Relaxed surfaces of ZrNb3Fe8 (P3m1)

Miller indices refer to the conventional cell with roughly a = 4.9 Å, c = 8.0 Å. A slab's termination, or an adsorbate's site, needn't be the most stable one. Unless it was free, the lattice is the bulk crystal's, which may come from another functional.

A (0001) slab (16 Fe, 6 Nb and 2 Zr atoms, net moment 36.9 μB), relaxed in r2SCAN with the first 8 atoms held:
24
Lattice="4.9204 0 0 -2.4602 4.2612 0 0 0 29.535" pbc="T T F"
Nb 2.46 1.42 12.987
Fe 0 0 13.51
Zr 0 2.841 14.004
Fe 1.244 0.718 15.531
Fe 3.677 0.718 15.531
Fe 2.46 2.825 15.531
Nb 0 2.841 17.116
Fe 0 0 17.52
Fe 1.244 0.719 7.562
Fe 3.676 0.719 7.562
Fe 2.46 2.824 7.562
Nb 0 2.841 9.004
Fe 0 0 9.489
Nb 2.46 1.42 9.992
Fe 0 1.434 11.489
Fe -1.218 3.544 11.489
Fe 1.218 3.544 11.489
Nb 2.46 1.42 17.99
Fe 0 1.432 19.529
Fe -1.22 3.545 19.529
Fe 1.22 3.545 19.529
Nb 2.46 1.42 20.86
Fe 0 0 21.571
Zr 0 2.841 21.931

A (10-10) slab (24 Fe, 9 Nb and 3 Zr atoms, net moment 53 μB), relaxed in r2SCAN with the first 12 atoms held:
36
Lattice="4.9204 0 0 0 8.0306 0 0 0 26.3918" pbc="T T F"
Nb 2.46 4.445 11.774
Fe 0 5.979 11.761
Nb 2.46 7.476 11.774
Fe 1.244 1.989 12.477
Fe 3.677 1.989 12.477
Fe 0 3.978 13.195
Fe 0 7.999 13.195
Fe 1.241 5.979 13.911
Fe 3.679 5.979 13.911
Zr 2.46 0.462 14.615
Fe 0 1.989 14.631
Nb 2.46 3.574 14.615
Fe 2.46 5.967 7.416
Nb 0 4.475 7.717
Nb 0 7.371 7.657
Fe 1.192 1.975 8.183
Fe 3.728 1.975 8.183
Fe 2.46 3.972 8.889
Fe 2.46 7.99 8.853
Fe 1.232 5.982 9.681
Fe 3.689 5.982 9.681
Fe 2.46 1.986 10.34
Zr 0 0.471 10.361
Nb 0 3.564 10.365
Nb 0 4.454 15.994
Fe 2.46 5.996 16.026
Nb 0 7.484 16.065
Fe 1.213 1.982 16.733
Fe 3.707 1.982 16.733
Fe 2.46 4.007 17.477
Fe 2.46 8.018 17.511
Fe 1.19 5.995 18.144
Fe 3.731 5.995 18.144
Nb 0 3.542 18.634
Zr 0 0.465 18.916
Fe 2.46 2.07 18.932

A (10-11) slab (24 Fe, 9 Nb and 3 Zr atoms, net moment 53.1 μB), relaxed in r2SCAN with the first 12 atoms held:
36
Lattice="4.9204 0 0 2.4602 9.0911 0 0 0 25.6497" pbc="T T F"
Fe 2.46 3.956 11.329
Zr 2.46 6.837 11.264
Fe 2.46 1.517 11.657
Nb 4.92 5.272 12.042
Fe 4.92 8.177 11.993
Nb 4.92 0.494 12.722
Fe 1.219 2.949 13.228
Fe 3.702 2.949 13.228
Fe 2.46 5.068 13.542
Fe 3.704 7.19 13.855
Fe 6.137 7.19 13.855
Nb 2.46 0.597 14.386
Zr 4.92 8.867 7.545
Fe 4.92 6.093 7.605
Fe 4.92 3.493 7.903
Fe 4.92 1.052 8.21
Nb 2.46 7.29 8.39
Nb 2.46 2.471 9.016
Fe 3.679 4.926 9.423
Fe 6.162 4.926 9.423
Fe 4.92 7.066 9.785
Fe 1.22 0.097 10.076
Fe 3.7 0.097 10.076
Nb 4.92 2.593 10.65
Zr 4.92 4.804 15.038
Fe 4.92 1.984 15.106
Fe 2.46 8.632 15.375
Fe 2.46 6.144 15.749
Nb 2.46 3.207 16.007
Nb 4.92 7.572 16.444
Fe 1.239 0.935 16.938
Fe 3.681 0.935 16.938
Fe 4.92 3.084 17.37
Fe 3.72 5.239 17.588
Fe 6.121 5.239 17.588
Nb 2.46 7.663 17.78

A (01-11) slab (24 Fe, 9 Nb and 3 Zr atoms, net moment 54 μB), relaxed in r2SCAN with the first 12 atoms held:
36
Lattice="4.9204 0 0 -2.4602 9.0911 0 0 0 25.6804" pbc="T T F"
Zr 0 3.072 11.264
Fe 1.219 0.521 11.821
Fe 3.702 0.521 11.821
Fe 0 7.509 12.126
Fe -1.244 5.415 12.424
Fe 1.244 5.415 12.424
Nb 2.46 2.839 12.996
Nb 2.46 7.817 13.57
Fe 0 1.511 13.686
Fe 0 3.967 14.005
Fe 0 6.424 14.327
Nb 2.46 0.161 14.416
Zr 2.46 1.01 7.638
Fe -1.268 7.678 8.111
Fe 1.268 7.678 8.111
Fe 2.46 5.544 8.33
Fe 1.231 3.367 8.71
Fe 3.69 3.367 8.71
Nb 0 0.836 9.301
Nb 0 5.762 9.715
Fe 0 8.583 9.932
Fe 2.46 1.965 10.262
Fe 2.46 4.452 10.549
Nb 2.46 7.238 10.659
Zr 2.46 5.075 15.032
Fe 1.251 2.525 15.563
Fe 3.669 2.525 15.563
Fe 0 0.389 15.844
Fe -1.211 7.379 16.253
Fe 1.211 7.379 16.253
Nb 0 4.861 16.759
Nb 2.46 0.657 17.189
Fe 2.46 3.493 17.49
Fe 2.46 5.947 17.795
Nb 0 2.174 17.907
Fe 2.46 8.57 18.054

A (01-12) slab (32 Fe, 12 Nb and 4 Zr atoms, net moment 68.7 μB), relaxed in r2SCAN with the first 18 atoms held:
48
Lattice="4.9204 0 0 0 11.71 0 0 0 26.3493" pbc="T T F"
Nb 0 1.687 11.139
Fe 2.46 5.51 11.246
Fe 2.46 3.079 11.732
Fe 0 8.931 11.736
Fe 2.46 0.651 12.219
Zr 0 4.452 12.347
Fe 1.244 7.044 12.692
Fe 3.677 7.044 12.692
Nb 2.46 9.687 13.005
Nb 0 11.318 13.345
Fe 1.219 2.216 13.693
Fe 3.702 2.216 13.693
Nb 2.46 4.788 14.061
Fe 0 8.612 14.169
Fe 2.46 0.322 14.659
Fe 0 6.181 14.655
Fe 0 3.753 15.141
Zr 2.46 7.554 15.269
Nb 0 5.234 7.824
Fe 1.235 7.724 7.899
Fe 3.685 7.724 7.899
Fe 0 2.392 8.342
Nb 2.46 10.17 8.433
Fe 2.46 5.842 8.815
Fe 0 11.707 8.78
Zr 2.46 1.402 9.346
Fe 0 9.266 9.296
Fe 1.219 3.927 9.768
Fe 3.701 3.927 9.768
Nb 0 6.592 10.161
Nb 2.46 8.194 10.449
Fe 1.236 10.846 10.766
Fe 3.684 10.846 10.766
Fe 1.211 10.139 15.645
Fe 3.709 10.139 15.645
Nb 0 1.066 15.92
Nb 2.46 2.703 16.206
Fe 1.229 5.344 16.625
Fe 3.691 5.344 16.625
Nb 0 7.861 16.95
Fe 2.46 11.7 17.095
Fe 0 3.436 17.563
Fe 2.46 9.244 17.598
Fe 2.46 6.881 18.055
Zr 0 10.682 18.204
Fe 1.213 1.558 18.447
Fe 3.708 1.558 18.447
Nb 2.46 4.076 18.542

A (20-21) slab (40 Fe, 15 Nb and 5 Zr atoms, net moment 88.6 μB), relaxed in r2SCAN with the first 20 atoms held:
60
Lattice="4.9204 0 0 2.4602 16.6169 0 0 0 24.8255" pbc="T T F"
Nb 4.92 6.497 10.671
Fe 2.46 2.752 11.147
Zr 2.46 15.607 11.619
Fe 2.46 0.461 12.025
Fe 3.704 8.776 12.003
Fe 6.137 8.776 12.003
Nb 4.92 11.33 11.954
Fe 2.46 6.639 12.178
Fe 2.46 12.816 12.334
Nb 4.92 1.997 12.417
Fe 1.219 4.503 12.353
Fe 3.702 4.503 12.353
Nb 4.92 14.259 12.731
Fe 2.46 10.514 13.207
Zr 4.92 6.752 13.678
Nb 2.46 2.475 14.013
Fe 2.46 8.223 14.085
Fe 3.704 16.538 14.062
Fe 6.137 16.538 14.062
Fe 2.46 14.401 14.238
Zr 2.46 0.133 7.517
Fe 4.92 1.65 7.913
Fe 3.672 9.957 7.911
Fe 6.169 9.957 7.911
Fe 4.92 7.681 8.095
Nb 2.46 12.5 8.079
Fe 4.92 13.996 8.162
Fe 1.191 5.478 8.282
Fe 3.729 5.478 8.282
Nb 2.46 3.017 8.492
Nb 2.46 15.447 8.678
Fe 4.92 11.669 9.059
Zr 2.46 7.834 9.428
Fe 1.212 1.009 9.935
Fe 3.708 1.009 9.935
Nb 4.92 3.551 9.946
Fe 4.92 9.322 9.942
Fe 4.92 15.5 10.087
Fe 2.46 5.077 10.281
Fe 3.682 13.378 10.316
Fe 6.159 13.378 10.316
Nb 2.46 10.818 10.396
Fe 4.92 3.971 14.426
Nb 4.92 9.744 14.417
Fe 3.712 12.26 14.396
Fe 6.129 12.26 14.396
Nb 2.46 5.448 14.971
Fe 4.92 1.636 15.323
Zr 4.92 14.479 15.755
Nb 2.46 10.235 16.005
Fe 1.196 7.714 16.067
Fe 3.725 7.714 16.067
Fe 2.46 15.936 16.215
Nb 2.46 0.903 16.309
Fe 1.253 3.396 16.433
Fe 3.667 3.396 16.433
Fe 4.92 5.573 16.353
Fe 4.92 11.721 16.502
Nb 2.46 13.01 16.643
Fe 4.92 9.486 17.218

A (10-13) slab (40 Fe, 15 Nb and 5 Zr atoms, net moment 87.4 μB), relaxed in r2SCAN with the first 19 atoms held:
60
Lattice="4.9204 0 0 2.4602 15.0968 0 0 0 26.1279" pbc="T T F"
Fe 1.217 2.329 11.096
Fe 3.704 2.329 11.096
Nb 2.46 4.97 11.309
Fe 4.92 8.666 11.828
Fe 2.46 12.135 12.033
Fe 2.46 0.505 12.241
Nb 4.92 4.231 12.802
Fe 1.241 6.846 12.971
Fe 3.679 6.846 12.971
Nb 2.46 9.451 13.102
Fe 2.46 2.78 13.162
Zr 4.92 11.195 13.208
Fe 3.704 13.818 13.362
Fe 6.137 13.818 13.362
Nb 4.92 1.362 13.575
Fe 2.46 5.058 14.094
Fe 4.92 8.527 14.3
Fe 2.46 11.994 14.508
Nb 2.46 0.622 15.069
Fe 4.92 4.08 7.574
Fe 2.46 7.763 7.805
Nb 4.92 11.469 8.522
Fe 3.704 14.051 8.472
Fe 6.137 14.051 8.472
Fe 2.46 9.975 8.587
Zr 2.46 3.387 8.662
Nb 4.92 1.613 8.758
Fe 1.237 5.946 8.836
Fe 3.684 5.946 8.836
Nb 4.92 8.548 9.044
Fe 2.46 12.261 9.538
Fe 2.46 0.67 9.666
Fe 4.92 4.132 9.979
Nb 2.46 7.827 10.566
Fe 3.691 10.439 10.711
Fe 6.15 10.439 10.711
Fe 4.92 6.389 10.898
Nb 4.92 13.08 10.857
Zr 2.46 14.798 10.964
Fe 1.214 3.239 15.25
Fe 3.706 3.239 15.25
Nb 4.92 5.786 15.357
Zr 2.46 7.529 15.433
Fe 2.46 14.292 15.45
Fe 3.684 10.222 15.638
Fe 6.157 10.222 15.638
Nb 4.92 12.849 15.79
Fe 4.92 1.459 16.469
Fe 2.46 4.864 16.658
Fe 4.92 8.397 16.782
Nb 2.46 12.183 17.318
Nb 2.46 2.117 17.414
Fe 3.717 14.722 17.505
Fe 6.124 14.722 17.505
Zr 4.92 3.931 17.746
Fe 1.219 6.615 17.82
Fe 3.701 6.615 17.82
Nb 2.46 9.291 17.843
Fe 4.92 10.699 17.76
Fe 4.92 12.911 18.55

A (01-13) slab (40 Fe, 15 Nb and 5 Zr atoms, net moment 88.4 μB), relaxed in r2SCAN with the first 19 atoms held:
60
Lattice="4.9204 0 0 -2.4602 15.0968 0 0 0 26.1432" pbc="T T F"
Fe 1.217 4.058 11.069
Fe 3.704 4.058 11.069
Zr 2.46 1.449 11.233
Fe 2.46 12.792 11.843
Fe 0 9.333 12.033
Fe 2.46 5.882 12.215
Nb 0 2.11 12.85
Fe -1.219 14.613 12.987
Fe 1.219 14.613 12.987
Nb 2.46 10.32 13.132
Nb 0 11.987 13.149
Fe 2.46 3.591 13.162
Fe -1.244 7.667 13.336
Fe 1.244 7.667 13.336
Zr 0 5.057 13.499
Fe 2.46 1.303 14.11
Fe 2.46 12.941 14.3
Fe 0 9.49 14.482
Nb 2.46 5.719 15.116
Fe 0 2.506 7.569
Fe 0 13.763 7.776
Fe 1.231 7.409 8.478
Fe 3.689 7.409 8.478
Nb 2.46 9.905 8.556
Fe 0 11.486 8.592
Nb 2.46 3.057 8.715
Fe 1.242 0.486 8.8
Fe 3.678 0.486 8.8
Nb 0 4.84 8.763
Zr 2.46 12.953 8.916
Fe 0 9.186 9.56
Fe 2.46 5.691 9.653
Fe 0 2.278 9.94
Nb 0 13.587 10.603
Fe -1.235 11.014 10.711
Fe 1.235 11.014 10.711
Nb 0 6.724 10.904
Nb 2.46 8.339 10.91
Fe 2.46 15.069 10.881
Fe 1.218 3.134 15.226
Fe 3.703 3.134 15.226
Nb 0 0.515 15.394
Nb 0 13.931 15.392
Fe 0 7.188 15.453
Fe -1.212 11.282 15.634
Fe 1.212 11.282 15.634
Zr 2.46 8.671 15.73
Fe 0 4.917 16.422
Fe 2.46 1.492 16.595
Fe 2.46 13.097 16.761
Nb 0 9.331 17.322
Nb 0 2.454 17.502
Nb 2.46 4.163 17.502
Fe 1.258 6.723 17.501
Fe 3.662 6.723 17.501
Fe 2.46 10.762 17.723
Fe -1.219 14.909 17.785
Fe 1.219 14.909 17.785
Zr 0 12.311 18.033
Fe 2.46 8.562 18.561

A (11-20) slab (40 Fe, 15 Nb and 5 Zr atoms, net moment 89.2 μB), relaxed in r2SCAN with the first 24 atoms held:
60
Lattice="8.0306 0 0 0 8.5225 0 0 0 26.0844" pbc="T T F"
Zr 0.462 1.42 11.204
Nb 3.574 1.42 11.204
Fe 5.979 2.828 11.204
Fe 3.978 4.261 11.204
Fe 7.999 4.261 11.204
Fe 1.989 5.697 11.204
Nb 4.445 7.102 11.204
Nb 7.476 7.102 11.204
Fe 5.979 0.717 12.423
Fe 1.989 3.543 12.447
Fe 5.979 4.978 12.445
Fe 1.989 7.804 12.42
Fe 3.978 0 13.664
Fe 7.999 0 13.664
Fe 1.989 1.436 13.664
Nb 4.445 2.841 13.664
Nb 7.476 2.841 13.664
Zr 0.462 5.682 13.664
Nb 3.574 5.682 13.664
Fe 5.979 7.089 13.664
Fe 5.979 0.717 14.905
Fe 1.989 3.543 14.881
Fe 5.979 4.978 14.883
Fe 1.989 7.804 14.908
Fe 5.993 0.977 7.573
Fe 2.224 3.718 7.571
Fe 5.855 4.631 7.575
Fe 2.048 7.738 7.563
Fe 3.993 0.03 8.729
Fe 7.998 0.009 8.69
Fe 1.981 1.461 8.709
Zr 0.399 5.704 8.673
Fe 5.951 7.092 8.706
Nb 7.532 2.818 8.799
Nb 4.443 2.82 8.854
Nb 3.541 5.736 8.851
Fe 1.979 3.564 9.924
Fe 5.986 4.99 9.93
Fe 5.998 0.682 9.988
Fe 1.971 7.826 9.973
Zr 0.467 1.412 16.119
Nb 3.571 1.449 16.12
Fe 5.975 2.836 16.079
Fe 3.978 4.254 16.11
Fe 8.003 4.272 16.136
Fe 1.978 5.694 16.138
Nb 4.449 7.105 16.105
Nb 7.476 7.079 16.133
Fe 5.972 0.742 17.367
Fe 1.966 3.569 17.449
Fe 6.023 4.968 17.431
Fe 1.975 7.787 17.392
Nb 4.399 2.783 18.448
Nb 7.259 2.845 18.398
Nb 3.738 5.625 18.361
Fe 6.079 7.107 18.446
Fe 3.969 8.5 18.521
Fe 8.009 0.041 18.558
Fe 1.973 1.485 18.573
Zr 0.53 5.673 18.604

A (10-12) slab (32 Fe, 12 Nb and 4 Zr atoms, net moment 70.6 μB), relaxed in r2SCAN with the first 18 atoms held:
48
Lattice="4.9204 0 0 0 11.71 0 0 0 26.4831" pbc="T T F"
Zr 2.46 4.791 11.08
Nb 0 3.059 11.314
Fe 1.219 0.478 11.691
Fe 3.702 0.478 11.691
Nb 2.46 9.589 12.031
Fe 0 5.826 12.202
Fe 2.46 2.384 12.669
Fe 0 8.235 12.665
Fe 0 10.651 13.138
Nb 2.46 6.924 13.345
Fe 1.217 4.292 13.647
Fe 3.704 4.292 13.647
Zr 0 1.689 14.003
Nb 2.46 11.668 14.236
Fe 1.241 9.086 14.613
Fe 3.679 9.086 14.613
Nb 0 6.488 14.953
Fe 2.46 2.725 15.124
Nb 2.46 1.338 7.839
Fe 1.195 10.541 7.85
Fe 3.725 10.541 7.85
Zr 0 7.964 8.146
Nb 2.46 6.197 8.573
Fe 1.217 3.565 8.76
Fe 3.704 3.565 8.76
Nb 0 0.985 9.147
Fe 2.46 8.881 9.17
Fe 0 5.48 9.606
Fe 2.46 11.281 9.768
Fe 2.46 2.053 10.243
Nb 0 10.013 10.448
Fe 1.232 7.4 10.7
Fe 3.688 7.4 10.7
Fe 2.46 5.15 15.583
Fe 0 10.988 15.605
Fe 2.46 7.556 16.069
Nb 0 3.832 16.195
Fe 1.239 1.196 16.602
Fe 3.681 1.196 16.602
Zr 2.46 10.334 16.943
Nb 0 8.465 17.056
Fe 1.219 5.967 17.539
Fe 3.702 5.967 17.539
Nb 2.46 3.357 17.785
Fe 0 11.168 17.962
Fe 2.46 7.906 18.431
Fe 0 2.038 18.485
Fe 0 4.331 18.852

A (11-22) slab (40 Fe, 15 Nb and 5 Zr atoms, net moment 88.2 μB), relaxed in r2SCAN with the first 22 atoms held:
60
Lattice="8.5225 0 0 0 9.4182 0 0 0 24.72" pbc="T T F"
Fe 5.695 1.243 10.914
Fe 7.087 5.973 10.927
Nb 1.42 2.518 11.696
Nb 2.841 7.324 11.755
Fe 3.545 0.594 11.972
Fe 7.806 0.606 11.953
Fe 4.261 2.964 11.969
Fe 0.718 5.323 11.987
Fe 4.979 5.337 11.964
Fe 0 7.669 11.966
Zr 7.102 3.386 12.227
Nb 5.682 8.067 12.21
Fe 2.825 4.687 13.024
Fe 1.433 9.375 13.012
Nb 5.682 1.233 13.793
Nb 7.102 6.039 13.852
Fe 0 1.679 14.067
Fe 4.979 4.038 14.085
Fe 0.718 4.052 14.062
Fe 4.261 6.384 14.064
Fe 3.545 8.739 14.051
Fe 7.806 8.727 14.07
Nb 1.432 5.139 7.714
Nb 2.752 0.399 7.785
Fe 8.486 0.794 7.766
Fe 3.586 3.109 7.756
Fe 7.702 3.179 7.819
Fe 4.239 5.532 7.815
Fe 0.718 7.882 7.792
Fe 4.983 7.987 7.787
Zr 7.052 6.021 8.003
Nb 5.671 1.215 8.213
Fe 1.423 2.53 8.755
Fe 2.828 7.248 8.788
Nb 5.697 3.834 9.613
Nb 7.11 8.597 9.685
Fe 8.504 4.258 9.842
Fe 0.712 6.626 9.85
Fe 3.522 1.9 9.852
Fe 7.826 1.877 9.88
Fe 4.991 6.608 9.875
Fe 4.26 8.94 9.887
Zr 2.856 4.667 10.168
Nb 1.424 9.359 10.167
Zr 2.844 2.09 14.304
Nb 1.413 6.777 14.262
Fe 5.688 8.127 15.141
Fe 7.085 3.39 15.156
Nb 1.473 9.294 15.845
Nb 2.779 4.738 15.883
Fe 4.259 0.448 16.153
Fe 0.725 2.709 16.15
Fe 4.926 2.802 16.185
Fe 0.005 5.155 16.161
Nb 5.716 5.517 16.198
Fe 3.55 7.399 16.153
Fe 7.868 7.484 16.162
Zr 7.091 0.778 16.453
Fe 2.813 2.121 17.12
Fe 1.449 6.846 17.115
